Relaxed surfaces of La2SbO (P4/nmm)

Miller indices refer to the conventional cell with roughly a = 4.7 Å, c = 9.3 Å. A slab's termination, or an adsorbate's site, needn't be the most stable one. Unless it was free, the lattice is the bulk crystal's, which may come from another functional.

A (311) slab (28 La, 14 O and 14 Sb atoms), relaxed in r2SCAN:
56
Lattice="10.435 0 0 -4.0081 13.4998 0 0 0 25.7212" pbc="T T F"
O 6.469 12.197 8.098
Sb 5.011 5.062 8.267
La 4.711 10.75 8.356
La 1.863 3.75 8.512
La -1.819 11.542 8.509
Sb 1.346 10.258 8.752
La 8.066 3.65 8.909
O -0.23 2.693 8.99
O 4.5 8.67 9.442
La 9.948 0.325 9.699
Sb 2.966 0.977 9.657
La 2.684 7.142 9.664
La 6.516 7.534 9.81
Sb -0.782 6.175 10.128
La 2.012 13.117 10.208
O 4.208 12.114 10.404
O 2.287 4.69 10.628
La 4.453 3.699 11.227
Sb 7.268 10.528 11.206
La 0.489 3.057 11.416
La 3.766 9.838 11.44
La -0.133 9.159 11.571
Sb 7.483 2.258 11.712
O 2.015 8.104 11.872
O 0.116 0.705 12.177
Sb 5.092 6.681 12.618
La -1.749 13.206 12.635
La 1.602 5.831 12.814
La 4.825 12.637 12.907
La 8.176 5.261 13.086
Sb 1.335 11.786 13.104
O -0.116 4.263 13.544
O 4.412 10.364 13.849
Sb 2.952 2.71 14.009
La 6.56 9.309 14.15
La -0.489 1.911 14.306
La 2.661 8.63 14.281
La 5.982 1.269 14.494
Sb -0.841 7.94 14.515
O 8.148 0.278 15.093
O 2.219 6.354 15.317
La 4.415 5.351 15.513
Sb -3.226 12.293 15.593
La -0.089 10.933 15.911
La 0.487 4.643 16.023
Sb 7.469 3.991 16.064
La 3.743 11.326 16.057
O 1.927 9.797 16.28
O 0.23 2.275 16.731
La 2.369 1.317 16.813
Sb 5.081 8.21 16.969
La 8.572 1.218 17.21
La 8.246 6.926 17.213
La 1.715 7.717 17.365
Sb 1.416 13.406 17.454
O -0.042 6.271 17.623

A (111) slab (16 La, 8 O and 8 Sb atoms), relaxed in r2SCAN:
32
Lattice="6.6865 0 0 3.3433 9.8849 0 0 0 27.6874" pbc="T T F"
O 6.687 0.081 8.222
Sb 3.343 1.961 8.598
La 6.687 2.319 8.863
La 5.077 8.847 9.097
La 8.296 8.847 9.097
Sb 6.687 5.676 9.574
La 3.343 5.089 9.798
O 3.343 7.521 10.183
O 6.687 8.937 10.97
Sb 6.687 0.856 11.724
La 3.343 1.323 11.855
La 5.016 7.64 12.25
La 8.357 7.64 12.25
La 6.687 4.065 12.748
Sb 3.343 4.523 12.915
O 6.687 6.34 13.557
O 3.343 7.776 14.13
Sb 6.687 9.593 14.772
La 6.687 0.167 14.939
La 5.014 6.476 15.438
La 8.359 6.476 15.438
La 3.343 2.908 15.832
Sb 6.687 3.375 15.963
O 3.343 5.179 16.718
O 6.687 6.595 17.504
La 6.687 9.027 17.889
Sb 3.343 8.441 18.114
La 4.952 5.269 18.591
La 8.421 5.269 18.591
La 6.687 1.912 18.824
Sb 3.343 2.27 19.089
O 6.687 4.15 19.465

A (211) slab (20 La, 10 O and 10 Sb atoms), relaxed in r2SCAN:
40
Lattice="10.435 0 0 4.2846 9.6652 0 0 0 25.7679" pbc="T T F"
Sb 5.043 7.552 7.977
La 12.396 6.225 8.33
O 10.492 1.494 8.789
La 8.108 6.415 8.794
O 10.282 5.474 9.007
La 8.819 0.021 9.19
La 2.12 0.626 9.17
Sb 9.644 9.128 9.624
Sb 2.993 3.787 9.966
La 9.978 3.261 10.106
O 12.721 7.556 10.346
La 6.018 2.555 10.665
O 8.21 1.606 11.007
La 4.463 6.686 11.129
La 10.962 6.186 11.367
Sb 7.507 5.383 11.748
Sb 0.796 0.149 12.081
La 12.041 9.119 12.423
O 10.578 3.949 12.492
La 8.161 8.564 12.687
La 2.274 3 13.081
La 8.829 2.445 13.345
O 10.292 7.615 13.276
Sb 5.354 1.75 13.686
Sb 2.928 6.182 14.02
La 9.908 5.378 14.401
La 5.972 4.878 14.639
O 8.376 0.293 14.761
La 4.417 9.01 15.102
O 8.149 4.008 15.422
La 10.892 8.303 15.662
Sb 7.442 7.777 15.802
Sb 11.226 2.437 16.144
La 4.03 1.273 16.598
La 7.767 1.878 16.578
O 10.588 6.091 16.76
O 6.094 0.406 16.979
La 2.327 5.15 16.974
La 8.474 5.339 17.438
Sb 5.392 4.013 17.791

A (312) slab (32 La, 16 O and 16 Sb atoms), relaxed in r2SCAN:
64
Lattice="11.4562 0 0 3.6508 12.7525 0 0 0 28.2002" pbc="T T F"
Sb 9.145 1.14 8.085
La 12.019 2.399 8.841
O 1.156 0.229 8.95
La 10.242 12.269 9.098
La 7.873 8.726 9.251
Sb 7.333 5.467 9.422
O 8.284 11.047 9.585
La 14.489 11.637 9.561
O 10.889 3.985 10.183
La 4.534 3.636 10.288
La 6.565 12.698 10.322
La 10.39 6.338 10.428
Sb 11.725 9.691 10.366
La 8.828 2.874 10.795
Sb 5.233 9.434 10.776
O 2.605 2.429 10.855
O 8.788 8.112 11.381
La 2.553 7.706 11.74
Sb 6.107 1.119 11.845
La 12.462 4.07 11.956
La 8.546 10.511 12.039
Sb 11.15 0.744 12.181
La 6.89 6.881 12.348
O 12.053 6.493 12.385
O 6.925 12.124 12.884
La 12.091 11.76 13.141
Sb 4.143 5.119 13.207
La 2.935 1.733 13.298
La 10.481 8.146 13.353
Sb 9.251 4.83 13.546
La 4.969 10.962 13.675
O 10.142 10.594 13.857
O 1.314 3.43 14.343
La 6.487 3.062 14.525
Sb 13.662 9.193 14.654
La 12.432 5.878 14.847
La 8.522 12.29 14.902
Sb 7.313 8.905 14.993
La 10.821 2.264 15.059
O 4.531 1.9 15.317
O 10.859 7.531 15.815
La 4.566 7.143 15.852
Sb 8.111 0.527 16.019
La 2.911 3.513 16.161
La 10.45 9.954 16.244
Sb 1.699 0.153 16.355
La 8.903 6.318 16.46
O 2.668 5.912 16.82
O 8.851 11.595 17.345
Sb 6.223 4.59 17.424
La 14.084 11.15 17.405
Sb 11.188 4.333 17.834
La 12.522 7.686 17.772
La 4.891 1.325 17.878
La 6.922 10.388 17.913
O 12.024 10.039 18.018
La 8.424 2.387 18.64
O 3.172 2.977 18.615
Sb 4.123 8.557 18.778
La 3.583 5.298 18.949
La 1.214 1.755 19.102
O 6.65 1.042 19.25
La 10.893 11.625 19.359
Sb 10.116 0.132 20.115

A (311) slab (28 La, 14 O and 14 Sb atoms), relaxed in r2SCAN:
56
Lattice="10.435 0 0 -4.0081 13.4998 0 0 0 26.5816" pbc="T T F"
Sb 7.2 10.517 8.038
La 4.073 9.15 8.19
La -0.175 9.192 8.634
O 1.957 8.183 8.713
O 0.05 0.487 9.312
Sb 5.109 6.57 9.441
La 1.731 5.787 9.471
La 4.813 12.461 9.542
La -1.879 13.117 9.559
La 8.204 5.459 9.937
Sb 1.334 11.796 9.863
O -0.166 4.456 10.174
O 4.42 10.207 10.395
Sb 2.97 2.688 10.708
La -0.446 2.097 10.816
La 6.575 9.248 11.023
La 2.633 8.663 11.131
La 5.985 1.258 11.307
O 8.193 0.287 11.528
Sb -0.806 7.914 11.475
O 2.255 6.328 11.827
La 4.405 5.263 12.32
Sb -3.21 12.194 12.381
La 0.524 4.758 12.53
La 3.73 11.422 12.658
Sb 7.509 3.948 12.751
La -0.141 10.842 12.889
O 0.134 2.395 13.303
O 2.008 9.833 13.279
La 2.283 1.386 13.693
Sb 5.069 8.279 13.831
La 8.847 0.806 13.923
La 1.619 7.47 14.051
Sb 5.352 0.033 14.201
La 8.172 6.964 14.262
O -0.113 5.9 14.755
Sb 2.949 4.313 15.107
O 4.384 11.94 15.054
La 6.593 10.97 15.275
La -0.49 3.564 15.451
La 6.002 2.98 15.559
La 2.588 10.131 15.765
Sb -0.828 9.54 15.874
O 8.157 2.021 16.186
O 2.308 7.772 16.408
La 4.373 6.769 16.644
Sb 0.809 0.431 16.719
La 0.013 12.61 17.023
La 3.756 13.266 17.039
Sb 7.468 5.657 17.141
La 0.411 6.441 17.111
O 2.092 11.74 17.269
La 2.317 3.036 17.947
O 0.185 4.045 17.869
La 8.504 3.077 18.391
Sb 5.378 1.711 18.544

A (312) slab (32 La, 16 O and 16 Sb atoms), relaxed in r2SCAN:
64
Lattice="11.4562 0 0 3.6508 12.7525 0 0 0 26.5409" pbc="T T F"
O 10.596 0.825 8.082
La 10.307 3.133 8.212
La 4.605 0.103 8.308
Sb 11.651 6.145 8.29
La 6.02 9.245 8.442
Sb 5.453 5.96 8.587
O 6.407 11.647 8.741
La 12.566 12.24 8.813
La 0.955 0.495 9.45
La 2.549 4.302 9.414
O 8.822 4.435 9.407
La 8.592 6.81 9.441
Sb 9.757 10.303 9.506
Sb 3.311 10.029 9.905
O 12.052 2.911 9.999
La 6.871 3.424 10.106
O 6.844 8.673 10.537
La 12.065 8.235 10.775
Sb 4.122 1.683 11.019
La 10.484 4.675 11.213
La 6.575 11.092 11.216
Sb 9.205 1.315 11.396
La 4.961 7.406 11.49
O 10.11 7.081 11.606
O 4.966 12.693 12.03
La 10.133 12.326 12.263
La 0.986 2.291 12.447
Sb 2.205 5.689 12.402
La 8.515 8.661 12.444
Sb 7.295 5.362 12.759
La 14.468 11.522 12.825
O 8.18 11.132 12.984
O 10.83 4.009 13.557
La 4.542 3.62 13.716
Sb 11.715 9.78 13.782
La 2.917 0.098 14.094
La 10.495 6.48 14.097
Sb 5.349 9.452 14.138
La 8.876 2.815 14.278
O 2.587 2.448 14.511
O 8.9 8.06 14.934
Sb 6.154 1.074 15.145
La 2.593 7.736 15.051
La 12.434 4.049 15.325
La 8.526 10.466 15.327
Sb 11.237 0.706 15.522
La 6.945 6.906 15.765
O 12.166 6.468 16.004
La 12.139 11.717 16.435
O 6.957 12.231 16.542
Sb 4.242 5.112 16.636
Sb 9.253 4.838 17.035
La 2.948 1.894 17.091
La 10.417 8.331 17.1
O 10.188 10.707 17.134
La 5.004 10.839 17.127
La 6.443 2.901 17.727
O 1.147 3.494 17.8
Sb 13.557 9.181 17.954
La 12.99 5.896 18.099
La 10.754 2.286 18.233
Sb 7.358 8.997 18.251
La 8.703 12.009 18.329
O 4.763 1.564 18.459

A (212) slab (24 La, 12 O and 12 Sb atoms), relaxed in r2SCAN:
48
Lattice="10.435 0 0 -2.1423 10.353 0 0 0 27.813" pbc="T T F"
Sb -1.19 9.04 8.085
O 8.435 0.913 8.345
La 6.055 9.019 8.417
La 0.076 1.578 9.121
La 1.675 9.5 9.394
La 6.827 1.883 9.588
Sb 9.049 4.494 9.814
O 6.316 7.352 9.981
O 3.945 9.988 9.98
Sb 3.294 2.324 10.238
La 5.685 5.113 10.483
La 8.514 7.617 10.899
La 1.708 5.183 11.166
La 4.553 7.996 11.503
Sb 9.131 0.258 11.782
O 6.338 2.96 11.797
O 3.823 5.639 12.137
Sb 1.076 8.314 12.302
La 5.642 0.627 12.46
La 8.449 3.382 12.845
La 1.73 0.912 13.053
La 4.566 3.65 13.387
Sb 6.941 6.299 13.595
O 4.138 8.962 13.798
O 3.878 1.334 14.015
Sb 1.075 3.997 14.218
La 3.45 6.646 14.426
La 6.286 9.384 14.76
La -0.433 6.913 14.968
La 2.374 9.669 15.353
Sb 6.94 1.982 15.511
O 4.193 4.657 15.676
O 1.679 7.336 16.016
Sb -1.115 10.037 16.031
La 3.463 2.3 16.31
La 6.308 5.113 16.647
La -0.498 2.679 16.914
La 2.331 5.183 17.33
Sb 4.723 7.972 17.575
O 4.071 0.308 17.833
O 1.7 2.944 17.832
Sb -1.032 5.802 17.999
La 1.189 8.413 18.225
La 6.341 0.796 18.419
La 7.94 8.718 18.692
La 1.961 1.277 19.396
O -0.419 9.383 19.468
Sb 9.206 1.256 19.728

A (212) slab (24 La, 12 O and 12 Sb atoms), relaxed in r2SCAN:
48
Lattice="10.435 0 0 -2.1423 10.353 0 0 0 27.494" pbc="T T F"
O 8.444 9.53 8.18
Sb 5.414 5.074 8.433
La 7.876 7.281 8.47
La -0.025 10.255 9.036
La 3.859 7.715 9.287
La 8.922 0.253 9.383
Sb 0.752 2.807 9.632
O 8.602 5.647 9.86
O 6.05 8.345 9.868
Sb 5.39 0.56 10.027
La 7.751 3.464 10.15
La 3.87 3.477 10.903
La 0.191 5.9 10.906
La 6.702 6.238 11.431
O 8.46 1.228 11.575
Sb -1.339 8.88 11.648
O 5.974 3.906 11.992
Sb 3.227 6.575 12.176
La 5.663 9.25 12.293
La 0.149 1.678 12.644
La 1.726 9.542 12.837
La 6.73 1.951 13.153
Sb 9.098 4.599 13.49
O 6.274 7.246 13.696
O 3.884 9.971 13.798
Sb 3.203 2.265 14.004
La 5.571 4.913 14.341
La 8.432 7.675 14.657
La 1.717 5.186 14.85
La 4.496 7.967 15.201
Sb 9.074 0.289 15.318
O 6.327 2.958 15.502
Sb 1.063 8.337 15.846
O 3.841 5.636 15.919
La 5.599 0.626 16.063
La 1.675 0.964 16.588
La 8.43 3.387 16.591
La 4.55 3.4 17.344
Sb 6.911 6.304 17.467
O 3.698 1.217 17.634
O 4.109 8.872 17.626
Sb 1.113 4.057 17.862
La 3.379 6.611 18.111
La 6.299 9.502 18.207
La -0.252 6.962 18.458
La 2.282 9.936 19.024
Sb 6.887 1.789 19.061
O 1.715 7.687 19.314

A (310) slab (56 La, 28 O and 28 Sb atoms), relaxed in r2SCAN:
112
Lattice="14.9516 0 0 0 18.6047 0 0 0 26.1061" pbc="T T F"
La 7.173 0.159 8.044
La 14.649 18.446 8.044
O 12.691 0.938 8.552
O 5.215 17.666 8.552
Sb 5.341 2.692 8.692
Sb 12.778 6.515 8.694
Sb 5.302 12.089 8.694
Sb 12.817 15.913 8.692
O 4.758 8.254 8.755
O 12.234 10.351 8.755
La 12.637 3.252 8.873
La 5.255 6.077 8.894
La 12.73 12.528 8.894
La 5.162 15.353 8.873
La 10.376 9.061 9.091
La 2.9 9.543 9.091
La 3.155 0.1 9.197
La 10.631 18.505 9.197
O 8.283 0.771 10.027
Sb 0.671 2.672 10.019
Sb 8.206 6.529 10.015
Sb 0.73 12.075 10.015
Sb 8.147 15.932 10.019
O 0.807 17.834 10.027
O 0.958 8.449 10.07
O 8.434 10.156 10.07
La 8.27 3.165 10.231
La 0.669 6.103 10.226
La 8.145 12.502 10.226
La 0.794 15.44 10.231
La 6.128 9.318 10.409
La 13.604 9.287 10.409
La 13.392 0.023 10.936
La 5.917 18.582 10.936
O 11.231 8.611 11.296
O 3.755 9.994 11.296
La 11.23 6.139 11.549
La 3.754 12.466 11.549
O 3.603 0.747 11.561
La 3.661 3.161 11.564
Sb 3.71 6.46 11.642
Sb 11.186 12.145 11.642
La 11.137 15.444 11.564
O 11.078 17.857 11.561
Sb 11.218 2.714 11.661
Sb 3.743 15.891 11.661
La 1.557 9.269 12.261
La 9.033 9.336 12.261
La 1.414 0.011 12.371
La 8.89 18.594 12.371
O 6.74 8.565 12.843
O 14.216 10.04 12.843
Sb 6.703 2.727 13.039
La 6.728 6.15 12.981
La 14.204 12.455 12.981
Sb 14.179 15.878 13.039
La 14.204 3.152 13.125
Sb 14.229 6.576 13.067
Sb 6.753 12.029 13.067
La 6.728 15.452 13.125
O 14.192 0.737 13.263
O 6.716 17.867 13.263
La 4.566 9.291 13.736
La 12.042 9.313 13.736
La 4.424 0.034 13.845
La 11.899 18.571 13.845
Sb 9.714 6.588 14.445
Sb 2.238 12.016 14.445
Sb 2.27 2.842 14.464
La 2.32 6.142 14.542
O 2.378 8.555 14.545
O 9.854 10.05 14.545
La 9.796 12.463 14.542
Sb 9.746 15.763 14.464
La 9.703 3.164 14.557
La 2.227 15.441 14.557
O 9.701 0.691 14.81
O 2.226 17.913 14.81
La 0.064 9.326 15.17
La 7.54 9.279 15.17
La 7.328 0.015 15.697
La 14.804 18.589 15.697
La 5.312 3.2 15.88
La 12.662 6.138 15.875
La 5.186 12.467 15.875
La 12.787 15.405 15.88
O 5.023 0.854 16.036
O 12.498 17.751 16.036
Sb 12.726 2.773 16.091
Sb 5.31 6.63 16.087
O 12.649 8.532 16.079
O 5.173 10.073 16.079
Sb 12.786 11.975 16.087
Sb 5.25 15.832 16.091
La 2.826 9.202 16.909
La 10.301 9.402 16.909
La 10.556 0.241 17.015
La 3.08 18.364 17.015
La 0.726 3.226 17.213
La 8.295 6.051 17.233
La 0.819 12.554 17.233
La 8.202 15.379 17.213
O 1.223 1.048 17.351
Sb 8.154 2.787 17.412
Sb 0.639 6.611 17.414
Sb 8.115 11.994 17.414
Sb 0.678 15.818 17.412
O 8.698 17.557 17.351
O 8.241 8.364 17.554
O 0.765 10.241 17.554
La 13.759 9.143 18.062
La 6.283 9.462 18.062

A (215) slab (32 La, 16 O and 16 Sb atoms), relaxed in r2SCAN:
64
Lattice="10.5724 0 0 0 14.0822 0 0 0 28.8256" pbc="T T F"
Sb 10.206 10.904 7.99
La 2.563 12.045 8.484
La 1.262 8.24 9.132
Sb 5.765 12.359 9.243
O 3.339 7.272 9.336
La 8.938 13.424 9.624
O 2.658 10.289 9.892
La 4.745 9.015 9.952
La 8.129 9.737 10.4
O 10.117 8.489 10.589
Sb 1.567 0.002 10.655
La 4.776 0.972 11.037
La 3.638 5.729 10.982
Sb 6.801 6.611 11.209
La 0.545 10.655 11.384
O 8.956 11.997 11.352
O 5.838 10.111 11.842
Sb 7.936 1.502 11.973
La 3.687 11.446 12.054
La 0.517 2.695 12.337
La 9.983 7.029 12.37
La 6.868 12.162 12.632
Sb 2.62 8.212 12.753
O 4.744 13.608 12.77
Sb 3.696 3.202 13.325
O 1.582 11.813 13.37
La 10.016 13.085 13.382
La 6.873 4.259 13.613
La 5.844 8.599 13.696
Sb 9.012 9.739 14.023
O 0.54 1.194 14.099
La 2.608 13.925 14.088
La 5.85 0.567 14.738
O 7.918 13.298 14.726
Sb 10.018 4.753 14.802
La 2.613 5.893 15.129
La 1.584 10.233 15.212
La 9.014 1.407 15.443
O 6.875 2.679 15.455
Sb 4.762 11.29 15.501
O 3.713 0.884 16.056
Sb 5.837 6.28 16.073
La 1.59 2.33 16.193
La 9.047 7.463 16.456
La 7.941 11.797 16.489
La 4.771 3.046 16.772
Sb 0.522 12.99 16.853
O 2.619 4.381 16.984
La 7.913 3.837 17.442
O 10.074 2.495 17.474
Sb 1.657 7.881 17.616
La 4.82 8.763 17.844
La 3.682 13.52 17.789
Sb 6.891 0.408 18.17
O 8.914 6.003 18.237
La 0.329 4.755 18.426
O 5.8 4.203 18.933
La 3.712 5.477 18.874
La 10.093 1.068 19.201
O 5.119 7.22 19.49
Sb 2.693 2.133 19.583
La 7.196 6.253 19.693
La 5.895 2.447 20.341
Sb 8.824 3.588 20.836
